Relaxed crystal structures

Pa3Mn2Al3 (C2/m), relaxed in r2SCAN:
{"group": "C2/m", "cell": {"a": 15.16, "b": 4.491, "c": 4.55, "beta": 97.13}, "sites": [["Pa", "2a", 0, 0, 0], ["Pa", "4i", 0.1679, 0, 0.5684], ["Mn", "4i", 0.2073, 0, 0.118], ["Al", "2d", 0, 0.5, 0.5], ["Al", "4i", 0.3645, 0, 0.9584]]}

Pa3Mn2Al3 (Cmcm), relaxed in r2SCAN:
{"group": "Cmcm", "cell": {"a": 4.62, "b": 9.981, "c": 14.05}, "sites": [["Pa", "8f", 0, 0.412, 0.1107], ["Pa", "4c", 0, 0.2076, 0.25], ["Mn", "8f", 0, 0.7107, 0.1015], ["Al", "8f", 0, 0.1126, 0.046], ["Al", "4c", 0, 0.8943, 0.25]]}

HfTi2Mn (Immm), relaxed in r2SCAN:
{"group": "Immm", "cell": {"a": 3.103, "b": 4.584, "c": 9.245}, "sites": [["Hf", "2a", 0, 0, 0], ["Ti", "4j", 0.5, 0, 0.2892], ["Mn", "2c", 0.5, 0.5, 0]]}

HfTi2Mn (F-43m), relaxed in r2SCAN:
{"group": "F-43m", "cell": {"a": 6.58}, "sites": [["Mn", "4a", 0, 0, 0], ["Ti", "4b", 0.5, 0.5, 0.5], ["Ti", "4c", 0.25, 0.25, 0.25], ["Hf", "4d", 0.75, 0.75, 0.75]]}
